Relaxed crystal structures

Ta2W2O11 (R-3m), relaxed in r2SCAN+D4:
{"group": "R-3m", "cell": {"a": 5.647, "c": 25.297}, "sites": [["Ta", "6c", 0, 0, 0.1275], ["W", "6c", 0, 0, 0.3855], ["O", "6c", 0, 0, 0.3173], ["O", "9d", 0.5, 0, 0.5], ["O", "18h", 0.1612, 0.8388, 0.0765]]}

WMoO6 (Pmn21), relaxed in r2SCAN+D4:
{"group": "Pmn2_1", "cell": {"a": 3.703, "b": 14.117, "c": 3.832}, "sites": [["W", "2a", 0, 0.8541, 0.08], ["O", "2a", 0, 0.9733, 0.0572], ["O", "2a", 0, 0.836, 0.5478], ["O", "2a", 0, 0.1834, 0.5297], ["Mo", "2a", 0, 0.354, 0.4669], ["O", "2a", 0, 0.4717, 0.5016], ["O", "2a", 0, 0.3365, 1.0136], ["O", "2a", 0, 0.6837, 0.0331]]}

V2W2O11 (R-3m), relaxed in r2SCAN+D4:
{"group": "R-3m", "cell": {"a": 5.479, "c": 24.104}, "sites": [["V", "6c", 0, 0, 0.3837], ["W", "6c", 0, 0, 0.1224], ["O", "6c", 0, 0, 0.3177], ["O", "9d", 0.5, 0, 0.5], ["O", "18h", 0.161, 0.839, 0.0762]]}

V2W3O14 (R-3m), relaxed in r2SCAN+D4:
{"group": "R-3m", "cell": {"a": 5.449, "c": 30.768}, "sites": [["W", "3a", 0, 0, 0], ["W", "6c", 0, 0, 0.4032], ["V", "6c", 0, 0, 0.2064], ["O", "6c", 0, 0, 0.1547], ["O", "18h", 0.1664, 0.8336, 0.035], ["O", "18h", 0.4943, 0.5057, 0.1063]]}

V2W3O14 (P1), relaxed in r2SCAN+D4:
{"group": "P1", "cell": {"a": 5.395, "b": 5.425, "c": 10.632, "alpha": 104.89, "beta": 90.51, "gamma": 119.16}, "sites": [["W", "1a", 0.021, 0.023, 0], ["W", "1a", 0.42, 0.8318, 0.2126], ["W", "1a", 0.6144, 0.2101, 0.7914], ["V", "1a", 0.7894, 0.6072, 0.3817], ["V", "1a", 0.2278, 0.4165, 0.6211], ["O", "1a", 0.8757, 0.7011, 0.537], ["O", "1a", 0.1371, 0.3207, 0.4659], ["O", "1a", 0.2241, 0.391, 0.1139], ["O", "1a", 0.7555, 0.5893, 0.8932], ["O", "1a", 0.2047, 0.8701, 0.0826], ["O", "1a", 0.7685, 0.1095, 0.9194], ["O", "1a", 0.7179, 0.9005, 0.1221], ["O", "1a", 0.2511, 0.0822, 0.875], ["O", "1a", 0.566, 0.216, 0.3136], ["O", "1a", 0.4295, 0.7944, 0.688], ["O", "1a", 0.5798, 0.7522, 0.345], ["O", "1a", 0.4215, 0.2551, 0.6572], ["O", "1a", 0.0812, 0.7152, 0.3005], ["O", "1a", 0.9243, 0.2899, 0.7045]]}

W2O3(BO3)2 (R32), relaxed in r2SCAN+D4:
{"group": "R32", "cell": {"a": 4.988, "c": 21.827}, "sites": [["W", "6c", 0, 0, 0.1139], ["B", "6c", 0, 0, 0.3986], ["O", "9e", 0.5911, 0, 0.5], ["O", "18f", 0.2426, 0.8837, 0.0658]]}

W2Sb2O11 (R32), relaxed in r2SCAN+D4:
{"group": "R32", "cell": {"a": 5.32, "c": 26.688}, "sites": [["Sb", "6c", 0, 0, 0.1307], ["W", "6c", 0, 0, 0.394], ["O", "6c", 0, 0, 0.3299], ["O", "9e", 0.6274, 0, 0.5], ["O", "18f", 0.2562, 0.9423, 0.0822]]}

V2W2MoO14 (P1), relaxed in r2SCAN+D4:
{"group": "P1", "cell": {"a": 5.395, "b": 5.423, "c": 10.608, "alpha": 104.79, "beta": 90.8, "gamma": 118.73}, "sites": [["Mo", "1a", 0.0306, 0.0338, -0.0002], ["W", "1a", 0.4232, 0.8409, 0.2138], ["W", "1a", 0.6219, 0.2132, 0.7899], ["V", "1a", 0.7901, 0.6124, 0.3817], ["V", "1a", 0.2314, 0.4156, 0.6207], ["O", "1a", 0.8763, 0.7019, 0.5372], ["O", "1a", 0.1389, 0.3263, 0.4657], ["O", "1a", 0.2233, 0.389, 0.1153], ["O", "1a", 0.7553, 0.5842, 0.8901], ["O", "1a", 0.1974, 0.8658, 0.0814], ["O", "1a", 0.7676, 0.1071, 0.9205], ["O", "1a", 0.7106, 0.8977, 0.1222], ["O", "1a", 0.2512, 0.0867, 0.8756], ["O", "1a", 0.5629, 0.2218, 0.3122], ["O", "1a", 0.4274, 0.7891, 0.6908], ["O", "1a", 0.5779, 0.7586, 0.3475], ["O", "1a", 0.4228, 0.2469, 0.6534], ["O", "1a", 0.0785, 0.7177, 0.3005], ["O", "1a", 0.9271, 0.2815, 0.7035]]}

V2W3O14 (Pmmn), relaxed in r2SCAN+D4:
{"group": "Pmmn", "origin": 2, "cell": {"a": 33.889, "b": 3.723, "c": 3.976}, "sites": [["V", "4f", 0.0334, 0.25, 0.9017], ["W", "4f", 0.1395, 0.25, 0.071], ["W", "2a", 0.25, 0.25, 0.9281], ["O", "4f", 0.034, 0.25, 0.5039], ["O", "4f", 0.9769, 0.25, 0.0097], ["O", "4f", 0.0843, 0.25, -0.0001], ["O", "4f", 0.14, 0.25, 0.5095], ["O", "4f", 0.139, 0.75, 1.0042], ["O", "4f", 0.1948, 0.25, -0.0009], ["O", "2a", 0.25, 0.25, 0.4898], ["O", "2b", 0.25, 0.75, -0.0045]]}

V2W3O14 (P21/m), relaxed in r2SCAN+D4:
{"group": "P2_1/m", "cell": {"a": 5.392, "b": 33.926, "c": 5.387, "beta": 93.27}, "sites": [["V", "4f", 0.0756, 0.0337, 0.1722], ["V", "4f", 0.5758, 0.0338, 0.6714], ["W", "4f", 0.173, 0.1398, 0.102], ["W", "4f", 0.6797, 0.1399, 0.6148], ["W", "2e", 0.0959, 0.25, 0.1745], ["W", "2e", 0.6084, 0.25, 0.6814], ["O", "4f", 0.3745, 0.0345, 0.8746], ["O", "4f", 0.8739, 0.0339, 0.3748], ["O", "4f", 0.1289, 0.9767, 0.121], ["O", "4f", 0.6288, 0.9769, 0.6214], ["O", "4f", 0.1256, 0.0848, 0.1315], ["O", "4f", 0.6263, 0.0848, 0.6255], ["O", "4f", 0.3463, 0.14, 0.837], ["O", "4f", 0.9321, 0.1406, 0.4252], ["O", "4f", 0.428, 0.1395, 0.3383], ["O", "4f", 0.8469, 0.1393, 0.9204], ["O", "4f", 0.1269, 0.1949, 0.13], ["O", "4f", 0.6246, 0.1949, 0.6301], ["O", "2e", 0.4203, 0.25, 0.9351], ["O", "2e", 0.8312, 0.25, 0.3478], ["O", "2e", 0.3324, 0.25, 0.4314], ["O", "2e", 0.9154, 0.25, 0.849]]}

V2W2O11 (P-1), relaxed in r2SCAN+D4:
{"group": "P-1", "cell": {"a": 5.395, "b": 13.365, "c": 5.396, "alpha": 95.34, "beta": 94.2, "gamma": 95.39}, "sites": [["V", "2i", 0.0977, 0.0871, 0.1958], ["V", "2i", 0.5979, 0.087, 0.6959], ["W", "2i", 0.2454, 0.3588, 0.1726], ["W", "2i", 0.7561, 0.3588, 0.6832], ["O", "2i", 0.3979, 0.088, 0.8965], ["O", "2i", 0.8976, 0.0884, 0.3963], ["O", "2i", 0.1137, 0.941, 0.1071], ["O", "2i", 0.6134, 0.9401, 0.6065], ["O", "2i", 0.1749, 0.2176, 0.1765], ["O", "2i", 0.6809, 0.2176, 0.6843], ["O", "2i", 0.424, 0.3601, 0.9165], ["O", "2i", 0.0129, 0.3595, 0.5054], ["O", "2i", 0.5077, 0.3546, 0.4191], ["O", "2i", 0.9276, 0.3607, 0.0023], ["O", "2i", 0.2562, 0.5, 0.257]]}

V2W2O11 (P-1), relaxed in r2SCAN+D4:
{"group": "P-1", "cell": {"a": 6.066, "b": 8.461, "c": 4.011, "alpha": 90.14, "beta": 89.74, "gamma": 99.67}, "sites": [["V", "2i", 0.8891, 0.1491, 0.0988], ["W", "2i", 0.6364, 0.714, 0.0748], ["O", "2i", 0.8851, 0.1435, 0.4938], ["O", "2i", 0.6309, 0.7115, 0.5081], ["O", "2i", 0.8148, 0.9243, 0.9992], ["O", "2i", 0.074, 0.335, 0.0129], ["O", "2i", 0.6208, 0.1978, 0.0006], ["O", "1e", 0.5, 0.5, 0]]}
